Relaxed structures: Fm-3m ZrB12(110) on R-3m TlSbTe2(10-14)

3 cells of ZrB12(110) on 3 of TlSbTe2(10-14), with [1-1-2] along [20-2-1]; the film is strained by +4.3% and +2.8% in the plane and −0.6% along its normal. The learned potential PET-MAD placed the film on the substrate, for up to three pairs of terminations. DFT then relaxed up to 6 Å on each side of the interface, with the rest of the substrate held and the rest of the film rigid, and the same atoms of each slab alone.

The interface (144 B, 21 Sb, 42 Te, 21 Tl and 12 Zr atoms), relaxed in r2SCAN+rVV10:
240
Lattice="0 9.302 0 -13.3457 0 0 0 0 44.8" pbc="T T F"
Tl -8.901 5.963 7.022
Tl -4.453 5.963 7.022
Tl -0.004 5.963 7.022
Te -11.13 8.529 6.992
Te -6.682 8.529 6.992
Te -2.233 8.529 6.992
Te -11.131 3.542 7.239
Te -6.682 3.542 7.239
Te -2.234 3.542 7.239
Sb -8.899 1.208 7.274
Sb -4.45 1.208 7.274
Sb -0.002 1.208 7.274
Te -8.904 1.358 10.125
Te -4.455 1.358 10.125
Te -0.007 1.358 10.125
Sb -11.129 3.582 10.156
Sb -6.681 3.582 10.156
Sb -2.232 3.582 10.156
Tl -11.124 8.142 10.276
Tl -6.676 8.142 10.276
Tl -2.227 8.142 10.276
Te -8.902 5.654 10.351
Te -4.454 5.654 10.351
Te -0.005 5.654 10.351
Te -11.121 3.304 13.383
Te -6.673 3.304 13.383
Te -2.224 3.304 13.383
Tl -8.897 0.792 13.506
Tl -4.449 0.792 13.506
Tl 0 0.792 13.506
Sb -8.897 5.443 13.506
Sb -4.449 5.443 13.506
Sb 0 5.443 13.506
Te -11.121 7.583 13.629
Te -6.673 7.583 13.629
Te -2.224 7.583 13.629
Te -8.897 5.431 16.595
Te -4.449 5.431 16.595
Te 0 5.431 16.595
Tl -11.121 2.92 16.718
Tl -6.673 2.92 16.718
Tl -2.224 2.92 16.718
Sb -11.121 7.571 16.718
Sb -6.673 7.571 16.718
Sb -2.224 7.571 16.718
Te -8.897 0.408 16.841
Te -4.449 0.408 16.841
Te 0 0.408 16.841
Te -11.121 7.558 19.807
Te -6.673 7.558 19.807
Te -2.224 7.558 19.807
Sb -8.897 0.396 19.93
Sb -4.449 0.396 19.93
Sb 0 0.396 19.93
Tl -8.897 5.047 19.93
Tl -4.449 5.047 19.93
Tl 0 5.047 19.93
Te -11.121 2.536 20.053
Te -6.673 2.536 20.053
Te -2.224 2.536 20.053
Te -13.328 0.421 22.912
Te -4.496 0.399 22.892
Sb -6.578 2.597 22.932
Sb -2.093 2.657 22.912
Te -8.877 0.429 22.982
Sb -10.976 2.615 22.956
Tl -2.201 7.08 23.047
Te -13.33 4.676 23.133
Te -8.909 4.707 23.084
Te -4.44 4.707 23.057
Tl -11.097 7.232 23.342
Tl -6.619 7.165 23.467
Tl -2.247 0.051 25.513
Tl -11.289 1.071 26.251
Te -4.886 2.768 26.302
Tl -7.254 0.252 26.513
Sb -6.437 5.248 26.511
Sb -2.371 5.209 26.472
Te -0.034 6.995 26.47
Te -0.857 2.651 26.599
Te -9.497 7.259 26.587
Te -8.578 3.194 26.683
Sb -10.942 4.774 26.67
Te -4.739 7.768 26.727
B -4.998 2.332 28.456
B -1.165 1.958 28.738
B -2.826 5.46 28.715
B -13.17 7.382 28.661
B -6.095 5.157 28.783
B -9.924 7.703 28.775
B -5.659 8.03 28.842
B -10.721 1.684 28.879
B -8.67 3.606 28.93
B -11.598 3.075 28.975
B -10.586 4.624 28.965
B -4.201 1.073 29.078
B -1.328 4.948 29.099
B -1.294 8.102 29.064
B -7.11 9.063 29.058
B -10.441 0.073 29.403
B -5.437 3.632 29.422
B -4.382 5.188 29.418
B -11.647 7.731 29.4
B -1.224 0.389 29.525
B -1.379 6.532 29.527
B -5.624 0.332 29.573
B -2.679 1.526 29.599
B -8.688 8.625 29.607
B -13.079 2.399 29.655
B -10.032 3.099 29.719
B -1.367 3.389 29.67
B -7.185 4.135 29.708
B -10.507 6.291 29.711
B -5.59 6.545 29.701
B -7.269 5.915 30.084
B -8.79 6.912 30.098
Zr -3.587 8.378 30.517
B -13.143 0.821 30.611
B -11.721 9.055 30.592
Zr -8.03 1.666 30.657
B -2.803 2.967 30.725
B -4.29 3.977 30.721
Zr -12.582 4.848 30.66
B -5.947 3.381 31.164
B -4.349 5.716 31.165
B -1.301 6.492 31.232
B -11.67 7.319 31.185
B -10.146 0.244 31.269
B -5.781 0.255 31.3
B -1.376 0.272 31.331
B -2.815 1.328 31.398
B -13.122 2.429 31.414
B -10.055 3.318 31.389
B -1.256 3.466 31.433
B -7.208 4.641 31.41
B -6.011 6.401 31.403
B -10.103 6.462 31.405
B -8.744 8.41 31.362
B -5.863 1.861 32.083
B -2.839 6.137 32.051
B -13.148 6.931 32.088
B -4.304 0.888 32.195
B -10.191 1.744 32.177
B -1.293 1.856 32.242
B -11.641 2.862 32.197
B -8.626 4.035 32.231
B -5.606 4.859 32.179
B -10.159 4.955 32.197
B -1.351 4.979 32.209
B -10.298 8.038 32.203
B -5.874 7.954 32.191
B -1.306 8.041 32.159
B -7.314 9.006 32.185
B -7.3 1.333 33.01
B -8.721 2.376 32.989
B -11.685 4.448 33.028
B -2.833 7.585 33.031
B -4.303 8.562 32.994
Zr -12.343 0.487 33.149
B -13.148 5.441 33.069
Zr -3.532 3.254 33.19
Zr -8.081 6.538 33.212
B -1.327 1.86 33.915
B -5.776 4.961 33.915
B -10.224 8.062 33.915
B -4.263 0.819 33.96
B -10.208 1.825 33.963
B -5.778 1.841 33.959
B -11.694 2.896 33.965
B -8.712 3.92 33.96
B -10.227 4.942 33.959
B -1.311 4.926 33.963
B -2.797 5.996 33.965
B -13.16 7.021 33.96
B -5.76 8.026 33.963
B -1.33 8.043 33.959
B -7.245 9.097 33.965
B -1.382 0.255 34.741
B -13.156 2.442 34.749
B -5.83 3.356 34.741
B -4.259 5.543 34.749
B -10.279 6.457 34.741
B -8.707 8.643 34.749
B -10.208 0.346 34.815
B -2.844 1.313 34.798
B -1.311 3.446 34.815
B -7.292 4.414 34.798
B -5.759 6.547 34.815
B -11.741 7.514 34.798
B -5.711 0.261 34.882
B -10.16 3.362 34.882
B -1.263 6.462 34.882
Zr -7.937 1.857 35.379
Zr -12.385 4.957 35.379
Zr -3.488 8.058 35.379
B -13.251 0.855 35.575
B -2.89 2.941 35.557
B -4.354 3.956 35.575
B -7.338 6.042 35.557
B -8.802 7.056 35.575
B -11.787 9.142 35.557
B -1.427 0.259 36.514
B -13.198 2.48 36.518
B -5.876 3.36 36.514
B -4.301 5.58 36.518
B -10.325 6.46 36.514
B -8.749 8.681 36.518
B -5.552 0.132 36.615
B -10.001 3.233 36.615
B -1.104 6.333 36.615
B -10.449 0.199 36.671
B -2.793 1.551 36.659
B -1.552 3.299 36.671
B -7.242 4.652 36.659
B -6 6.4 36.671
B -11.69 7.752 36.659
B -1.174 1.739 37.334
B -5.623 4.84 37.334
B -10.071 7.94 37.334
B -5.81 1.87 37.423
B -11.747 2.881 37.439
B -10.258 4.971 37.423
B -2.85 5.982 37.439
B -1.361 8.072 37.423
B -7.299 9.083 37.439
B -4.309 1.048 37.488
B -10.468 1.768 37.5
B -8.757 4.149 37.488
B -1.571 4.869 37.5
B -13.206 7.25 37.488
B -6.019 7.97 37.5
Zr -12.627 0.411 37.846
B -8.837 2.408 37.765
Zr -3.73 3.512 37.846
B -13.286 5.509 37.765
Zr -8.179 6.612 37.846
B -4.389 8.61 37.765
B -7.443 1.45 37.852
B -11.892 4.55 37.852
B -2.995 7.651 37.852

The strained slab of Fm-3m ZrB12(110) alone (144 B and 12 Zr atoms), relaxed in r2SCAN+rVV10:
156
Lattice="0 9.302 0 -13.3457 0 0 0 0 22.4" pbc="T T F"
B -9.903 2.821 6.547
B -10.943 1.553 6.602
B -0.855 5.27 6.641
B -4.257 0.513 6.732
B -13.127 6.739 6.652
B -5.155 1.922 6.811
B -2.463 5.724 6.798
B -0.7 8.104 6.821
B -5.381 8.423 6.78
B -1.339 2.046 6.927
B -11.452 3.057 6.923
B -5.811 5.194 6.908
B -9.89 7.661 6.909
B -7.025 9.052 6.984
B -10.444 0.014 7.176
B -5.46 3.486 7.3
B -0.945 3.607 7.348
B -8.747 3.69 7.306
B -4.055 5.446 7.302
B -11.577 7.443 7.347
B -0.895 0.363 7.36
B -2.692 1.132 7.4
B -12.817 2.123 7.371
B -10.304 4.359 7.426
B -5.418 6.768 7.367
B -7.144 4.297 7.481
B -8.651 8.741 7.472
B -5.781 0.591 7.643
B -1.297 6.695 7.591
B -10.232 6.179 7.666
B -7.029 6.01 7.919
B -8.575 6.958 7.953
B -2.517 2.842 8.103
B -3.953 3.89 8.188
B -12.891 0.728 8.497
Zr -7.516 1.944 8.5
Zr -12.446 4.936 8.463
Zr -3.14 8.017 8.468
B -11.483 8.928 8.574
B -9.791 0.308 8.904
B -9.792 3.623 9.019
B -11.447 7.259 9.133
B -1.122 0.284 9.221
B -2.617 1.287 9.205
B -12.86 2.39 9.192
B -1.033 3.447 9.18
B -5.432 3.471 9.202
B -4.016 5.427 9.185
B -5.51 6.557 9.166
B -5.721 0.412 9.317
B -6.942 4.525 9.255
B -1.176 6.551 9.258
B -8.576 8.294 9.266
B -9.712 6.633 9.361
B -9.833 1.897 9.801
B -4.056 0.835 10.035
B -11.374 2.874 9.972
B -1.113 4.934 10.05
B -12.941 6.939 10.018
B -5.511 8.041 10.024
B -10.22 8.218 10.004
B -1.123 1.893 10.059
B -5.468 1.974 10.07
B -8.36 3.981 10.057
B -5.518 5.038 10.077
B -9.782 5.068 10.111
B -2.623 5.929 10.061
B -1.033 8.103 10.075
B -7.101 8.897 10.096
B -6.983 1.308 10.804
B -8.435 2.339 10.842
B -11.438 4.46 10.843
B -12.927 5.429 10.929
B -2.57 7.543 10.868
B -4.022 8.562 10.885
Zr -3.404 3.457 11.002
Zr -12.433 0.324 11.066
Zr -7.619 6.433 11.094
B -4.038 0.842 11.824
B -9.983 1.848 11.827
B -5.553 1.864 11.823
B -1.102 1.883 11.78
B -11.469 2.919 11.829
B -8.486 3.943 11.824
B -1.086 4.949 11.827
B -10.001 4.965 11.823
B -5.55 4.984 11.78
B -2.571 6.019 11.829
B -12.935 7.044 11.824
B -5.534 8.049 11.827
B -9.999 8.085 11.78
B -1.104 8.066 11.823
B -7.02 9.12 11.829
B -1.156 0.278 12.605
B -12.931 2.465 12.613
B -5.605 3.379 12.605
B -4.033 5.566 12.613
B -10.053 6.48 12.605
B -8.482 8.666 12.613
B -5.486 0.284 12.746
B -9.982 0.368 12.679
B -2.618 1.336 12.662
B -9.934 3.385 12.746
B -1.085 3.469 12.679
B -7.067 4.437 12.662
B -1.037 6.485 12.746
B -5.534 6.57 12.679
B -11.515 7.537 12.662
Zr -7.711 1.88 13.243
Zr -12.16 4.98 13.243
Zr -3.263 8.081 13.243
B -13.025 0.878 13.439
B -2.664 2.964 13.421
B -4.128 3.979 13.439
B -7.113 6.064 13.421
B -8.577 7.079 13.439
B -11.561 9.165 13.421
B -1.202 0.282 14.378
B -12.972 2.503 14.383
B -5.651 3.383 14.378
B -4.075 5.603 14.383
B -10.099 6.483 14.378
B -8.524 8.704 14.383
B -10.223 0.222 14.536
B -5.327 0.155 14.48
B -2.568 1.574 14.523
B -9.775 3.256 14.48
B -1.326 3.322 14.536
B -7.016 4.675 14.523
B -5.775 6.423 14.536
B -0.878 6.356 14.48
B -11.465 7.775 14.523
B -0.949 1.762 15.198
B -5.397 4.862 15.198
B -9.846 7.963 15.198
B -5.584 1.893 15.288
B -11.522 2.904 15.303
B -10.033 4.994 15.288
B -2.625 6.005 15.303
B -1.135 8.095 15.288
B -7.073 9.106 15.303
B -4.083 1.071 15.352
B -10.242 1.791 15.364
B -8.532 4.172 15.352
B -1.345 4.892 15.364
B -12.98 7.273 15.352
B -5.794 7.992 15.364
B -8.612 2.431 15.629
B -13.061 5.532 15.629
B -4.163 8.633 15.629
Zr -12.402 0.434 15.71
B -7.218 1.473 15.717
Zr -3.505 3.535 15.71
B -11.666 4.573 15.717
Zr -7.953 6.635 15.71
B -2.769 7.674 15.717
